Relaxed structures from a DFT study of the aqueous cleavage of the Si-O bond of Si(OSiH3)2(CH3)-OSiH3 (a cluster model of a low-k organosilicate) by HF; 3 further explicit waters

They can include metastable forms and fragments. Learned potentials proposed many of the starting structures.

The reactants' complex (1 C, 1 F, 19 H, 6 O and 4 Si atoms, singlet), relaxed in B3LYP-D4 in a continuum of water:
31
pbc="F F F"
C 0.378 -1.613 -2.743
Si 0.146 -0.647 -1.199
O 0.454 -1.553 0.138
Si -0.257 -2.727 1.071
O 1.143 0.633 -1.128
Si 1.326 2.249 -0.857
O -1.405 -0.107 -1.047
Si -2.799 0.056 -1.934
F 1.313 3.634 2.847
O 2.55 -0.389 1.71
O 0.712 1.287 2.848
O -1.694 0.865 1.645
H -0.29 -2.489 -2.752
H 0.154 -0.995 -3.627
H 1.417 -1.969 -2.822
H -1.731 -2.59 1.003
H 0.216 -2.538 2.459
H 0.149 -4.06 0.57
H 0.116 2.795 -0.202
H 1.54 2.929 -2.156
H 2.511 2.446 0.008
H -3.844 0.548 -1.01
H -3.184 -1.258 -2.498
H -2.581 1.028 -3.03
H 1.063 2.652 2.822
H 3.214 0.086 1.187
H 1.966 -0.813 1.05
H -0.139 1.105 2.373
H 1.399 0.708 2.43
H -2.2 0.188 2.119
H -1.643 0.539 0.725

The products' complex (1 C, 1 F, 19 H, 6 O and 4 Si atoms, singlet), relaxed in B3LYP-D4 in a continuum of water:
31
pbc="F F F"
C 1.324 -2.688 0.052
Si -0.354 -2.183 -0.479
O -1.122 -1.308 0.656
Si -2.544 -0.688 1.23
O -0.373 -1.425 -1.91
Si -0.774 -0.133 -2.852
O 1.258 1.03 -0.337
Si 2.661 1.098 -1.206
F -1.251 -3.52 -0.691
O 1.127 0.222 2.188
O -0.516 2.331 2.755
O -0.784 2.804 0.057
H 1.8 -3.308 -0.724
H 1.272 -3.271 0.984
H 1.957 -1.806 0.229
H -2.884 0.544 0.483
H -2.354 -0.378 2.663
H -3.624 -1.689 1.063
H 0.461 0.533 -3.32
H -1.533 -0.636 -4.021
H -1.609 0.819 -2.086
H 2.92 -0.182 -1.911
H 2.511 2.182 -2.203
H 3.811 1.389 -0.311
H -0.722 2.546 1.81
H 0.52 0.941 2.498
H 0.567 -0.569 2.139
H -1.366 2.085 3.151
H -1.589 2.408 -0.309
H 1.268 0.674 0.6
H -0.061 2.182 -0.198

An intermediate (1 C, 1 F, 19 H, 6 O and 4 Si atoms, singlet), relaxed in B3LYP-D4 in a continuum of water:
31
pbc="F F F"
C -1.132 0.83 -1.387
Si 0.407 0.773 -0.332
O 0.243 0.751 1.357
Si 0.617 1.937 2.452
O 1.959 0.724 -0.967
Si 3.122 1.825 -1.33
O 0.433 -1.055 -0.349
Si 1.791 -1.971 -0.56
F 0.533 2.538 -0.25
O -1.655 -2.262 0.245
O -1.873 -0.765 2.327
O -3.504 -1.853 -1.544
H -1.986 0.461 -0.794
H -1.375 1.842 -1.739
H -1.035 0.161 -2.256
H 1.998 2.437 2.265
H 0.521 1.292 3.786
H -0.342 3.067 2.416
H 2.669 2.782 -2.369
H 4.279 1.063 -1.862
H 3.565 2.579 -0.132
H 2.871 -1.63 0.397
H 1.374 -3.374 -0.291
H 2.32 -1.923 -1.945
H -4.354 -2.267 -1.325
H -1.884 -1.772 1.107
H -0.769 -1.766 -0.073
H -1.085 -0.24 2.049
H -1.619 -1.191 3.161
H -2.391 -2.088 -0.432
H -3.698 -0.905 -1.625
